Relaxed structures from a DFT study of these cases:
- SiHCl3 adsorbed on amorphous SiO2 with 4.1 OH per nm²
- the reaction O-H* + SiHCl3 → O-SiHCl2* + HCl on amorphous SiO2 with 4.1 OH per nm²
- the reaction O-H* + SiHCl3 → O-SiCl3* + H2 on amorphous SiO2 with 4.1 OH per nm²

They can include metastable forms and reference structures, such as a clean host or a free molecule. Learned potentials proposed many of the starting structures, and made any amorphous part.

A slab (Cl3H13O60Si30), relaxed in r2SCAN+rVV10 with the first 34 atoms held:
106
Lattice="12.0481 0 0 -0.1842 12.0409 0 0 0 27.5" pbc="T T F"
H 6.495 8.504 6
H 1.397 2.37 6.221
H 5.891 4.253 6.189
H 11.44 11.547 6.236
O 0.269 11.59 6.618
O 0.771 2.226 6.933
O 8.161 3.645 7.092
H 10.634 4.226 7.212
Si 6.606 3.958 7.436
Si 6.571 8.685 7.449
Si 0.771 0.764 7.654
O 7.192 10.182 7.744
H 2.94 4.14 7.884
Si 9.444 3.98 8.027
O 5.941 2.668 8.148
O 7.549 7.546 8.092
O 5.076 8.57 8.086
O 2.237 0.405 8.21
O 6.488 5.182 8.481
O 9.145 0.083 8.704
O 11.695 0.874 8.784
O 9.067 5.368 8.81
O 3.884 10.753 8.875
O 9.703 2.679 8.951
Si 7.654 6.183 8.968
Si 7.948 10.878 9
Si 3.326 0.06 9.346
Si 10.2 1.178 9.301
Si 4.285 9.267 9.312
O 8.806 9.659 9.647
O 2.968 8.441 9.835
O 6.863 11.426 10.101
O 5.329 9.28 10.562
O 2.308 11.819 10.685
Si 3.015 4.292 9.329
O 3.004 5.888 9.461
O 4.47 1.165 9.66
Si 5.366 2.515 9.67
O 4.386 3.749 9.989
O 1.808 3.579 10.144
O 7.32 6.418 10.536
Si 2.846 7.02 10.569
O 6.527 2.619 10.811
O 10.349 1.092 10.902
Si 9.195 9.471 11.216
O 1.398 6.799 11.27
O 11.728 3.274 11.537
O 10.678 9.997 11.506
O 4.132 7.027 11.572
Si 1.296 3.308 11.66
O 8.999 7.958 11.716
Si 7.105 11.489 11.704
O 9.042 3.181 11.764
Si 10.451 2.364 11.908
Si 4.958 8.398 11.91
O 7.966 0.858 12.039
Si 7.613 2.431 12.007
Si 7.654 7.08 11.966
Si 2.009 0.283 12.142
O 8.174 10.357 12.104
O 1.948 1.917 12.218
O 0.331 11.788 12.371
O 6.403 7.991 12.493
O 1.682 4.58 12.62
Si 1.168 6.126 12.732
O 5.861 11.32 12.723
O 3.965 9.253 12.848
Si 11.425 10.579 12.815
O 7.938 6.044 13.169
O 11.708 6.147 13.343
O 2.762 11.62 13.268
O 10.72 1.838 13.402
O 0.23 9.321 13.365
O 7.146 2.757 13.52
O 1.959 7.173 13.705
O 10.365 11.228 13.885
Si 3.369 10.274 13.955
Cl 4.693 4.941 14.263
Si 1.173 8.453 14.366
Si 5.952 11.273 14.375
Si 10.31 0.709 14.474
H 8.009 10.394 14.476
Si 8.241 6.439 14.73
O 8.757 0.952 14.834
Si 11.199 6.603 14.84
O 9.702 7.172 14.759
O 6.231 0.726 14.944
Si 7.384 1.852 14.874
O 2.284 9.496 14.885
O 7.132 10.257 14.854
O 4.572 10.675 14.937
H 7.01 8.297 15.146
O 7.111 7.364 15.388
O 0.148 7.762 15.42
O 8.37 5.081 15.62
O 11.282 0.962 15.744
O 11.131 5.32 15.842
Cl 2.086 3.637 15.854
H 9.278 4.909 15.921
H 11.925 4.798 16.004
H 7.548 3.696 16.061
Si 3.809 4.74 16.072
O 7.264 2.767 16.178
H 11.225 0.38 16.503
Cl 3.321 6.558 16.83
H 4.693 4.026 16.995

A slab (Cl3H13O60Si30), relaxed in r2SCAN+rVV10 with the first 34 atoms held:
106
Lattice="12.0481 0 0 -0.1842 12.0409 0 0 0 27.5" pbc="T T F"
H 6.495 8.504 6
H 1.397 2.37 6.221
H 5.891 4.253 6.189
H 11.44 11.547 6.236
O 0.269 11.59 6.618
O 0.771 2.226 6.933
O 8.161 3.645 7.092
H 10.634 4.226 7.212
Si 6.606 3.958 7.436
Si 6.571 8.685 7.449
Si 0.771 0.764 7.654
O 7.192 10.182 7.744
H 2.94 4.14 7.884
Si 9.444 3.98 8.027
O 5.941 2.668 8.148
O 7.549 7.546 8.092
O 5.076 8.57 8.086
O 2.237 0.405 8.21
O 6.488 5.182 8.481
O 9.145 0.083 8.704
O 11.695 0.874 8.784
O 9.067 5.368 8.81
O 3.884 10.753 8.875
O 9.703 2.679 8.951
Si 7.654 6.183 8.968
Si 7.948 10.878 9
Si 3.326 0.06 9.346
Si 10.2 1.178 9.301
Si 4.285 9.267 9.312
O 8.806 9.659 9.647
O 2.968 8.441 9.835
O 6.863 11.426 10.101
O 5.329 9.28 10.562
O 2.308 11.819 10.685
Si 3.01 4.291 9.331
O 3 5.886 9.468
O 4.472 1.163 9.661
Si 5.366 2.515 9.669
O 4.381 3.744 9.991
O 1.8 3.578 10.146
O 7.319 6.42 10.535
Si 2.847 7.022 10.575
O 6.535 2.623 10.802
O 10.354 1.095 10.903
Si 9.201 9.469 11.212
O 1.402 6.8 11.283
O 10.691 9.987 11.486
O 11.735 3.271 11.574
O 4.132 7.029 11.578
Si 1.304 3.309 11.667
O 9 7.958 11.715
Si 7.11 11.487 11.704
O 9.049 3.173 11.791
Si 10.458 2.352 11.931
Si 4.959 8.402 11.911
O 7.962 0.86 12.043
Si 7.61 2.434 12.006
Si 7.653 7.082 11.965
Si 2.014 0.281 12.142
O 8.185 10.361 12.101
O 1.961 1.916 12.218
O 0.338 11.782 12.374
O 6.405 7.997 12.491
O 1.719 4.581 12.621
Si 1.189 6.124 12.748
O 5.867 11.313 12.724
O 3.966 9.26 12.847
Si 11.429 10.568 12.8
O 7.937 6.044 13.165
O 2.774 11.632 13.272
O 10.729 1.806 13.419
O 11.729 6.123 13.365
O 0.234 9.312 13.354
O 7.109 2.764 13.509
O 1.971 7.179 13.718
O 10.349 11.208 13.849
Si 3.373 10.28 13.957
H 3.985 2.325 14.444
Si 1.176 8.46 14.367
Si 5.96 11.269 14.375
Si 10.292 0.663 14.479
H 8.021 10.389 14.483
Si 8.244 6.447 14.722
O 9.708 7.175 14.746
O 8.75 0.982 14.827
Si 11.204 6.608 14.847
O 6.23 0.726 14.938
Si 7.372 1.864 14.864
O 2.284 9.505 14.882
O 7.142 10.259 14.858
O 4.578 10.676 14.938
H 7.031 8.317 15.148
O 7.114 7.377 15.371
O 0.154 7.766 15.423
Cl 1.447 3.061 15.538
Cl 4.167 4.993 15.512
Si 3.51 3.08 15.606
O 8.369 5.088 15.612
O 11.214 0.683 15.803
H 9.27 4.935 15.941
O 11.127 5.339 15.87
H 11.923 4.816 16.019
H 7.513 3.717 16.052
O 7.247 2.781 16.163
H 11.058 1.341 16.481
Cl 4.056 2.2 17.336

A slab (Cl3H13O60Si30), relaxed in r2SCAN+rVV10 with the first 34 atoms held:
106
Lattice="12.0481 0 0 -0.1842 12.0409 0 0 0 27.5" pbc="T T F"
H 6.495 8.504 6
H 1.397 2.37 6.221
H 5.891 4.253 6.189
H 11.44 11.547 6.236
O 0.269 11.59 6.618
O 0.771 2.226 6.933
O 8.161 3.645 7.092
H 10.634 4.226 7.212
Si 6.606 3.958 7.436
Si 6.571 8.685 7.449
Si 0.771 0.764 7.654
O 7.192 10.182 7.744
H 2.94 4.14 7.884
Si 9.444 3.98 8.027
O 5.941 2.668 8.148
O 7.549 7.546 8.092
O 5.076 8.57 8.086
O 2.237 0.405 8.21
O 6.488 5.182 8.481
O 9.145 0.083 8.704
O 11.695 0.874 8.784
O 9.067 5.368 8.81
O 3.884 10.753 8.875
O 9.703 2.679 8.951
Si 7.654 6.183 8.968
Si 7.948 10.878 9
Si 3.326 0.06 9.346
Si 10.2 1.178 9.301
Si 4.285 9.267 9.312
O 8.806 9.659 9.647
O 2.968 8.441 9.835
O 6.863 11.426 10.101
O 5.329 9.28 10.562
O 2.308 11.819 10.685
Si 3.022 4.297 9.328
O 3.029 5.895 9.443
O 4.471 1.164 9.66
Si 5.368 2.513 9.671
O 4.388 3.746 9.99
O 1.811 3.609 10.16
O 7.325 6.418 10.537
Si 2.858 7.015 10.561
O 6.529 2.617 10.812
O 10.354 1.095 10.902
Si 9.196 9.473 11.215
O 1.412 6.767 11.258
O 11.73 3.281 11.542
O 10.679 10.002 11.504
O 4.139 7.027 11.567
Si 1.297 3.31 11.668
O 9.005 7.959 11.714
Si 7.105 11.489 11.704
O 9.042 3.18 11.767
Si 10.453 2.367 11.909
Si 4.962 8.399 11.91
O 7.969 0.857 12.039
Si 7.613 2.43 12.01
Si 7.659 7.082 11.967
Si 2.01 0.28 12.142
O 8.174 10.356 12.104
O 1.945 1.913 12.208
O 0.335 11.782 12.378
O 6.408 7.995 12.489
O 1.683 4.567 12.659
Si 1.176 6.122 12.73
O 5.859 11.32 12.721
Si 11.418 10.581 12.819
O 3.965 9.249 12.851
O 7.945 6.053 13.174
O 11.711 6.142 13.332
O 2.765 11.618 13.267
O 10.726 1.84 13.403
O 0.207 9.316 13.38
O 7.146 2.756 13.522
O 1.96 7.184 13.692
O 10.357 11.235 13.882
Si 3.369 10.272 13.956
Cl 4.798 5.03 14.147
Si 1.165 8.452 14.366
Si 5.952 11.273 14.373
Si 10.308 0.715 14.477
H 8.01 10.398 14.459
Si 8.234 6.459 14.737
O 8.758 0.96 14.839
Si 11.199 6.586 14.829
O 9.709 7.17 14.768
O 7.138 10.259 14.847
O 6.236 0.722 14.944
Si 7.381 1.856 14.88
O 2.276 9.497 14.882
O 4.573 10.672 14.936
H 7.038 8.349 15.135
O 7.12 7.413 15.373
O 0.16 7.73 15.422
Cl 3.203 2.428 15.461
H 2.345 5.148 15.636
O 8.332 5.106 15.637
O 11.283 0.962 15.745
Si 3.615 4.405 15.667
H 11.836 4.644 15.839
O 11.12 5.283 15.809
H 9.236 4.911 15.928
H 7.496 3.708 16.074
O 7.264 2.765 16.184
H 11.14 0.464 16.551
Cl 4.527 4.758 17.438

A slab (Cl3H13O60Si30), relaxed in r2SCAN+rVV10 with the first 34 atoms held:
106
Lattice="12.0481 0 0 -0.1842 12.0409 0 0 0 27.5" pbc="T T F"
H 6.495 8.504 6
H 1.397 2.37 6.221
H 5.891 4.253 6.189
H 11.44 11.547 6.236
O 0.269 11.59 6.618
O 0.771 2.226 6.933
O 8.161 3.645 7.092
H 10.634 4.226 7.212
Si 6.606 3.958 7.436
Si 6.571 8.685 7.449
Si 0.771 0.764 7.654
O 7.192 10.182 7.744
H 2.94 4.14 7.884
Si 9.444 3.98 8.027
O 5.941 2.668 8.148
O 7.549 7.546 8.092
O 5.076 8.57 8.086
O 2.237 0.405 8.21
O 6.488 5.182 8.481
O 9.145 0.083 8.704
O 11.695 0.874 8.784
O 9.067 5.368 8.81
O 3.884 10.753 8.875
O 9.703 2.679 8.951
Si 7.654 6.183 8.968
Si 7.948 10.878 9
Si 3.326 0.06 9.346
Si 10.2 1.178 9.301
Si 4.285 9.267 9.312
O 8.806 9.659 9.647
O 2.968 8.441 9.835
O 6.863 11.426 10.101
O 5.329 9.28 10.562
O 2.308 11.819 10.685
Si 3.015 4.295 9.331
O 3.007 5.892 9.458
O 4.47 1.166 9.661
Si 5.367 2.516 9.67
O 4.386 3.75 9.987
O 1.81 3.594 10.161
O 7.32 6.42 10.534
Si 2.852 7.019 10.572
O 6.529 2.623 10.812
O 10.354 1.094 10.902
Si 9.199 9.473 11.214
O 1.413 6.787 11.287
O 10.685 9.998 11.498
O 11.733 3.274 11.553
O 4.139 7.026 11.571
Si 1.301 3.31 11.675
O 9.004 7.959 11.711
Si 7.108 11.489 11.704
O 9.045 3.18 11.772
Si 10.454 2.362 11.914
Si 4.963 8.398 11.909
O 7.969 0.859 12.03
Si 7.613 2.432 12.008
Si 7.658 7.083 11.962
Si 2.014 0.283 12.142
O 8.181 10.36 12.104
O 1.957 1.916 12.221
O 0.336 11.789 12.372
O 6.41 7.997 12.49
O 1.688 4.571 12.653
O 5.867 11.319 12.727
Si 1.182 6.121 12.753
Si 11.432 10.576 12.808
O 3.968 9.247 12.852
O 7.947 6.047 13.161
O 0.244 9.317 13.349
O 2.769 11.618 13.266
O 10.721 1.827 13.405
O 11.716 6.153 13.354
O 7.143 2.75 13.522
O 1.971 7.174 13.725
O 10.375 11.215 13.884
Si 3.373 10.273 13.956
Cl 4.844 4.966 14.387
Si 1.172 8.458 14.367
Si 5.956 11.274 14.379
Si 10.307 0.694 14.472
H 8.019 10.416 14.497
Si 8.234 6.456 14.72
O 8.746 0.916 14.808
Si 11.19 6.618 14.84
O 9.694 7.192 14.752
Si 7.391 1.843 14.876
O 2.285 9.498 14.887
O 7.138 10.257 14.857
O 4.579 10.665 14.938
O 6.228 0.724 14.952
H 7.041 8.346 15.12
O 7.096 7.403 15.345
O 0.139 7.777 15.42
O 8.34 5.11 15.624
O 11.259 0.951 15.754
O 11.094 5.333 15.84
H 9.246 4.926 15.926
H 4.144 7.366 15.851
H 11.869 4.787 15.994
H 7.527 3.695 16.069
Si 4.235 5.921 16.068
O 7.33 2.746 16.187
H 11.166 0.396 16.53
Cl 2.365 5.219 16.561
Cl 5.451 5.486 17.623

A slab (Cl2H12O60Si30), relaxed in r2SCAN+rVV10 with the first 34 atoms held:
104
Lattice="12.0481 0 0 -0.1842 12.0409 0 0 0 27.5" pbc="T T F"
H 6.495 8.504 6
H 1.397 2.37 6.221
H 5.891 4.253 6.189
H 11.44 11.547 6.236
O 0.269 11.59 6.618
O 0.771 2.226 6.933
O 8.161 3.645 7.092
H 10.634 4.226 7.212
Si 6.606 3.958 7.436
Si 6.571 8.685 7.449
Si 0.771 0.764 7.654
O 7.192 10.182 7.744
H 2.94 4.14 7.884
Si 9.444 3.98 8.027
O 5.941 2.668 8.148
O 7.549 7.546 8.092
O 5.076 8.57 8.086
O 2.237 0.405 8.21
O 6.488 5.182 8.481
O 9.145 0.083 8.704
O 11.695 0.874 8.784
O 9.067 5.368 8.81
O 3.884 10.753 8.875
O 9.703 2.679 8.951
Si 7.654 6.183 8.968
Si 7.948 10.878 9
Si 3.326 0.06 9.346
Si 10.2 1.178 9.301
Si 4.285 9.267 9.312
O 8.806 9.659 9.647
O 2.968 8.441 9.835
O 6.863 11.426 10.101
O 5.329 9.28 10.562
O 2.308 11.819 10.685
Si 3.01 4.293 9.33
O 3 5.888 9.459
O 4.472 1.165 9.662
Si 5.363 2.517 9.67
O 4.383 3.749 9.987
O 1.805 3.58 10.152
O 7.321 6.429 10.532
Si 2.85 7.019 10.571
O 6.52 2.623 10.823
O 10.335 1.088 10.904
Si 9.203 9.468 11.211
O 1.408 6.798 11.279
O 10.689 9.999 11.479
O 11.73 3.259 11.554
O 4.141 7.02 11.567
Si 1.299 3.308 11.67
O 9.004 7.96 11.72
Si 7.104 11.476 11.702
O 9.037 3.169 11.781
Si 10.449 2.353 11.92
Si 4.963 8.393 11.908
Si 7.604 2.434 12.017
Si 7.66 7.076 11.97
Si 2.013 0.282 12.142
O 7.933 0.854 12.073
O 8.191 10.363 12.101
O 1.959 1.916 12.225
O 0.329 11.801 12.374
O 6.409 7.995 12.492
O 1.687 4.578 12.631
Si 1.167 6.124 12.74
O 5.856 11.27 12.708
O 3.952 9.242 12.839
Si 11.428 10.576 12.794
O 7.943 6.02 13.144
O 11.695 6.156 13.318
O 0.251 9.325 13.325
O 2.764 11.616 13.269
O 10.711 1.817 13.413
O 7.145 2.758 13.547
O 1.948 7.166 13.727
O 10.351 11.21 13.854
Si 3.359 10.259 13.95
Si 1.157 8.458 14.359
H 8.007 10.315 14.43
Si 5.954 11.209 14.355
Si 10.324 0.673 14.484
Si 8.24 6.344 14.732
Si 7.389 1.788 14.838
Si 11.207 6.588 14.829
O 9.695 7.094 14.778
O 7.141 10.214 14.843
O 6.237 0.671 14.913
O 8.771 0.935 14.866
O 2.271 9.495 14.883
O 4.571 10.64 14.932
H 7.029 8.221 15.145
O 7.107 7.286 15.378
O 0.106 7.796 15.399
O 8.458 5.003 15.569
O 11.218 0.801 15.817
H 11.986 1.383 15.81
Cl 1.421 3.169 15.824
H 7.79 4.345 15.808
O 11.39 5.308 15.795
O 7.226 2.761 16.13
Si 0.063 4.341 16.841
H 7.265 2.366 17.003
H 11.143 3.452 17.486
Cl 1.082 5.408 18.232

A slab (Cl2H12O60Si30), relaxed in r2SCAN+rVV10 with the first 34 atoms held:
104
Lattice="12.0481 0 0 -0.1842 12.0409 0 0 0 27.5" pbc="T T F"
H 6.495 8.504 6
H 1.397 2.37 6.221
H 5.891 4.253 6.189
H 11.44 11.547 6.236
O 0.269 11.59 6.618
O 0.771 2.226 6.933
O 8.161 3.645 7.092
H 10.634 4.226 7.212
Si 6.606 3.958 7.436
Si 6.571 8.685 7.449
Si 0.771 0.764 7.654
O 7.192 10.182 7.744
H 2.94 4.14 7.884
Si 9.444 3.98 8.027
O 5.941 2.668 8.148
O 7.549 7.546 8.092
O 5.076 8.57 8.086
O 2.237 0.405 8.21
O 6.488 5.182 8.481
O 9.145 0.083 8.704
O 11.695 0.874 8.784
O 9.067 5.368 8.81
O 3.884 10.753 8.875
O 9.703 2.679 8.951
Si 7.654 6.183 8.968
Si 7.948 10.878 9
Si 3.326 0.06 9.346
Si 10.2 1.178 9.301
Si 4.285 9.267 9.312
O 8.806 9.659 9.647
O 2.968 8.441 9.835
O 6.863 11.426 10.101
O 5.329 9.28 10.562
O 2.308 11.819 10.685
Si 3.016 4.296 9.331
O 3.014 5.892 9.458
O 4.473 1.164 9.661
Si 5.366 2.515 9.671
O 4.387 3.748 9.989
O 1.811 3.594 10.161
O 7.317 6.425 10.532
Si 2.852 7.019 10.573
O 6.524 2.615 10.825
O 10.336 1.085 10.904
Si 9.207 9.464 11.208
O 1.411 6.785 11.279
O 11.731 3.258 11.548
O 10.697 9.985 11.469
O 4.14 7.025 11.573
Si 1.299 3.31 11.675
O 9.004 7.955 11.713
Si 7.109 11.476 11.702
O 9.043 3.169 11.774
Si 10.454 2.35 11.92
Si 4.962 8.399 11.911
Si 7.613 2.431 12.015
Si 7.656 7.08 11.964
Si 2.01 0.282 12.143
O 7.943 0.851 12.08
O 8.192 10.358 12.098
O 1.957 1.916 12.221
O 0.327 11.797 12.365
O 6.411 8.002 12.49
O 1.674 4.574 12.651
Si 1.164 6.125 12.747
O 5.862 11.279 12.711
O 3.962 9.25 12.848
Si 11.43 10.571 12.785
O 7.937 6.032 13.149
O 11.689 6.169 13.32
O 0.253 9.327 13.33
O 2.764 11.617 13.267
O 10.716 1.82 13.414
O 7.166 2.762 13.547
O 1.949 7.171 13.725
O 10.329 11.201 13.822
Si 3.362 10.267 13.956
Si 1.16 8.461 14.364
H 8.01 10.301 14.41
Si 5.964 11.217 14.357
Si 10.355 0.656 14.478
Si 8.233 6.399 14.725
Si 7.419 1.804 14.845
Si 11.193 6.607 14.826
O 9.686 7.145 14.763
O 7.148 10.211 14.836
O 6.281 0.673 14.924
O 8.82 0.983 14.909
O 2.279 9.496 14.887
O 4.576 10.662 14.934
H 7.02 8.27 15.152
O 7.094 7.33 15.369
O 0.109 7.796 15.402
O 8.458 5.062 15.581
O 11.367 0.629 15.725
H 7.789 4.393 15.802
O 11.36 5.319 15.784
O 7.232 2.801 16.118
H 11.638 1.418 16.206
H 10.035 3.158 16.257
Si 10.881 4.205 16.828
H 7.193 2.421 16.998
Cl 0.542 3.21 17.413
Cl 10.035 5.01 18.485

A slab (H12O60Si29), relaxed in r2SCAN+rVV10 with the first 34 atoms held:
101
Lattice="12.0481 0 0 -0.1842 12.0409 0 0 0 27.5" pbc="T T F"
H 6.495 8.504 6
H 1.397 2.37 6.221
H 5.891 4.253 6.189
H 11.44 11.547 6.236
O 0.269 11.59 6.618
O 0.771 2.226 6.933
O 8.161 3.645 7.092
H 10.634 4.226 7.212
Si 6.606 3.958 7.436
Si 6.571 8.685 7.449
Si 0.771 0.764 7.654
O 7.192 10.182 7.744
H 2.94 4.14 7.884
Si 9.444 3.98 8.027
O 5.941 2.668 8.148
O 7.549 7.546 8.092
O 5.076 8.57 8.086
O 2.237 0.405 8.21
O 6.488 5.182 8.481
O 9.145 0.083 8.704
O 11.695 0.874 8.784
O 9.067 5.368 8.81
O 3.884 10.753 8.875
O 9.703 2.679 8.951
Si 7.654 6.183 8.968
Si 7.948 10.878 9
Si 3.326 0.06 9.346
Si 10.2 1.178 9.301
Si 4.285 9.267 9.312
O 8.806 9.659 9.647
O 2.968 8.441 9.835
O 6.863 11.426 10.101
O 5.329 9.28 10.562
O 2.308 11.819 10.685
Si 3.01 4.295 9.33
O 2.997 5.89 9.47
O 4.47 1.167 9.662
Si 5.363 2.52 9.669
O 4.383 3.753 9.985
O 1.808 3.577 10.15
O 7.337 6.408 10.545
Si 2.842 7.023 10.579
O 6.525 2.643 10.81
O 10.361 1.095 10.899
Si 9.194 9.478 11.217
O 1.403 6.793 11.294
O 10.687 9.984 11.489
O 11.739 3.275 11.556
O 4.126 7.035 11.584
O 9.057 3.197 11.744
Si 1.306 3.305 11.669
O 9.002 7.965 11.727
Si 7.112 11.504 11.706
Si 10.457 2.366 11.906
Si 4.958 8.405 11.911
O 7.979 0.878 11.998
Si 7.628 2.449 11.986
Si 7.658 7.087 11.971
Si 2.008 0.28 12.138
O 8.179 10.371 12.102
O 1.954 1.912 12.223
O 0.33 11.784 12.346
O 6.406 8.001 12.478
O 1.709 4.566 12.636
O 5.871 11.38 12.742
Si 1.177 6.106 12.754
Si 11.458 10.549 12.789
O 3.986 9.268 12.864
O 7.931 6.088 13.213
O 11.706 6.115 13.345
O 0.284 9.296 13.313
O 2.747 11.614 13.27
O 10.698 1.82 13.399
O 7.192 2.768 13.514
O 1.963 7.144 13.739
O 10.423 11.178 13.885
Si 3.364 10.279 13.965
Si 10.332 0.648 14.447
Si 1.174 8.438 14.368
Si 5.928 11.363 14.395
O 8.747 0.811 14.736
Si 7.472 1.843 14.845
Si 8.158 6.581 14.758
H 8.019 10.742 14.804
Si 11.241 6.519 14.866
O 9.714 7.009 14.88
O 2.291 9.479 14.89
O 7.129 10.385 14.906
O 4.558 10.731 14.939
O 6.226 0.816 14.974
H 7.179 8.67 15.051
O 7.174 7.723 15.285
O 0.115 7.77 15.404
O 11.244 0.785 15.772
O 11.461 5.19 15.772
O 7.838 5.342 15.787
H 7.768 3.717 15.974
O 7.642 2.759 16.139
H 11.325 1.655 16.169
H 7.19 5.615 16.445
H 11.262 5.253 16.707

A slab (Cl3H11O60Si30), relaxed in r2SCAN+rVV10 with the first 34 atoms held:
104
Lattice="12.0481 0 0 -0.1842 12.0409 0 0 0 27.5" pbc="T T F"
H 6.495 8.504 6
H 1.397 2.37 6.221
H 5.891 4.253 6.189
H 11.44 11.547 6.236
O 0.269 11.59 6.618
O 0.771 2.226 6.933
O 8.161 3.645 7.092
H 10.634 4.226 7.212
Si 6.606 3.958 7.436
Si 6.571 8.685 7.449
Si 0.771 0.764 7.654
O 7.192 10.182 7.744
H 2.94 4.14 7.884
Si 9.444 3.98 8.027
O 5.941 2.668 8.148
O 7.549 7.546 8.092
O 5.076 8.57 8.086
O 2.237 0.405 8.21
O 6.488 5.182 8.481
O 9.145 0.083 8.704
O 11.695 0.874 8.784
O 9.067 5.368 8.81
O 3.884 10.753 8.875
O 9.703 2.679 8.951
Si 7.654 6.183 8.968
Si 7.948 10.878 9
Si 3.326 0.06 9.346
Si 10.2 1.178 9.301
Si 4.285 9.267 9.312
O 8.806 9.659 9.647
O 2.968 8.441 9.835
O 6.863 11.426 10.101
O 5.329 9.28 10.562
O 2.308 11.819 10.685
Si 3.008 4.295 9.331
O 2.998 5.89 9.462
O 4.473 1.165 9.662
Si 5.362 2.519 9.671
O 4.384 3.752 9.986
O 1.807 3.578 10.155
O 7.312 6.425 10.53
Si 2.846 7.02 10.577
O 6.518 2.63 10.829
O 10.327 1.081 10.903
Si 9.21 9.469 11.21
O 1.409 6.786 11.291
O 10.701 9.976 11.484
O 11.732 3.249 11.55
O 4.141 7.024 11.569
Si 1.301 3.302 11.674
O 8.997 7.961 11.71
Si 7.106 11.476 11.702
O 9.043 3.169 11.775
Si 10.453 2.345 11.918
Si 4.957 8.399 11.909
Si 7.608 2.442 12.016
Si 7.649 7.087 11.958
Si 2.013 0.275 12.145
O 7.918 0.86 12.088
O 8.206 10.376 12.1
O 1.956 1.908 12.224
O 0.334 11.778 12.366
O 6.407 8.008 12.488
O 1.689 4.565 12.64
O 5.859 11.262 12.708
Si 1.172 6.114 12.759
O 3.956 9.246 12.849
Si 11.449 10.546 12.797
O 7.927 6.04 13.145
O 11.709 6.147 13.349
O 0.263 9.298 13.34
O 2.764 11.61 13.271
O 10.706 1.8 13.407
O 7.179 2.782 13.559
O 1.973 7.155 13.728
O 10.378 11.186 13.861
Si 3.356 10.258 13.962
Si 1.171 8.43 14.378
Si 5.95 11.224 14.354
Si 10.355 0.645 14.479
H 8.017 10.35 14.466
Si 8.245 6.445 14.706
O 9.699 7.172 14.735
Si 7.425 1.781 14.824
O 6.247 0.698 14.887
O 8.804 0.937 14.877
Si 11.193 6.573 14.863
O 2.28 9.482 14.894
O 7.142 10.239 14.858
O 4.571 10.659 14.937
H 7.03 8.311 15.155
O 7.107 7.368 15.359
O 0.137 7.753 15.421
H 7.734 4.438 15.636
O 8.438 5.092 15.574
O 11.316 0.707 15.767
O 11.251 5.304 15.857
H 10.386 4.919 16.053
O 7.33 2.702 16.169
H 11.242 1.452 16.368
Si 7.736 2.512 17.726
Cl 9.72 2.924 17.951
Cl 7.387 0.612 18.304
Cl 6.667 3.822 18.812

A slab (Cl3H13O60Si30), relaxed in r2SCAN+rVV10 with the first 34 atoms held:
106
Lattice="12.0481 0 0 -0.1842 12.0409 0 0 0 27.5" pbc="T T F"
H 6.495 8.504 6
H 1.397 2.37 6.221
H 5.891 4.253 6.189
H 11.44 11.547 6.236
O 0.269 11.59 6.618
O 0.771 2.226 6.933
O 8.161 3.645 7.092
H 10.634 4.226 7.212
Si 6.606 3.958 7.436
Si 6.571 8.685 7.449
Si 0.771 0.764 7.654
O 7.192 10.182 7.744
H 2.94 4.14 7.884
Si 9.444 3.98 8.027
O 5.941 2.668 8.148
O 7.549 7.546 8.092
O 5.076 8.57 8.086
O 2.237 0.405 8.21
O 6.488 5.182 8.481
O 9.145 0.083 8.704
O 11.695 0.874 8.784
O 9.067 5.368 8.81
O 3.884 10.753 8.875
O 9.703 2.679 8.951
Si 7.654 6.183 8.968
Si 7.948 10.878 9
Si 3.326 0.06 9.346
Si 10.2 1.178 9.301
Si 4.285 9.267 9.312
O 8.806 9.659 9.647
O 2.968 8.441 9.835
O 6.863 11.426 10.101
O 5.329 9.28 10.562
O 2.308 11.819 10.685
Si 3.021 4.299 9.33
O 3.032 5.896 9.451
O 4.471 1.163 9.659
Si 5.367 2.512 9.669
O 4.387 3.745 9.99
O 1.809 3.615 10.163
O 7.319 6.418 10.536
Si 2.855 7.018 10.568
O 6.532 2.614 10.807
O 10.35 1.093 10.902
Si 9.196 9.47 11.214
O 1.41 6.772 11.266
O 11.73 3.276 11.545
O 10.682 9.995 11.496
O 4.134 7.031 11.58
Si 1.297 3.318 11.673
O 8.999 7.957 11.716
Si 7.107 11.49 11.704
O 9.045 3.18 11.765
Si 10.454 2.362 11.913
Si 4.959 8.405 11.913
O 7.969 0.857 12.049
Si 7.615 2.432 12.004
Si 7.652 7.082 11.965
Si 2.009 0.287 12.139
O 8.176 10.356 12.103
O 1.951 1.92 12.208
O 0.329 11.795 12.367
O 6.405 7.997 12.492
O 1.676 4.575 12.662
Si 1.174 6.129 12.742
O 5.861 11.322 12.72
Si 11.421 10.585 12.806
O 3.969 9.263 12.851
O 7.929 6.047 13.17
O 11.707 6.163 13.34
O 2.761 11.628 13.267
O 10.72 1.833 13.406
O 0.227 9.333 13.364
O 7.14 2.768 13.512
O 1.959 7.194 13.698
O 10.347 11.233 13.858
Si 3.371 10.285 13.957
Cl 4.702 4.95 14.329
Si 1.172 8.47 14.364
Si 5.957 11.278 14.371
Si 10.309 0.695 14.479
H 8.012 10.384 14.457
Si 8.235 6.458 14.726
O 9.699 7.183 14.745
Si 11.197 6.622 14.833
O 7.138 10.262 14.849
O 6.248 0.729 14.938
O 8.776 1.013 14.866
Si 7.382 1.873 14.871
O 2.287 9.505 14.885
O 4.575 10.689 14.937
H 7.027 8.333 15.147
O 7.113 7.395 15.378
O 0.15 7.773 15.42
Cl 3.004 2.331 15.487
O 8.361 5.105 15.627
O 11.282 0.736 15.769
O 11.138 5.338 15.841
H 7.515 3.728 16.046
Si 3.839 4.118 15.959
H 9.26 4.951 15.957
O 7.221 2.801 16.163
H -0.072 4.986 16.162
H 11.198 1.459 16.392
Cl 2.343 5.367 16.624
H 4.807 3.968 17.045
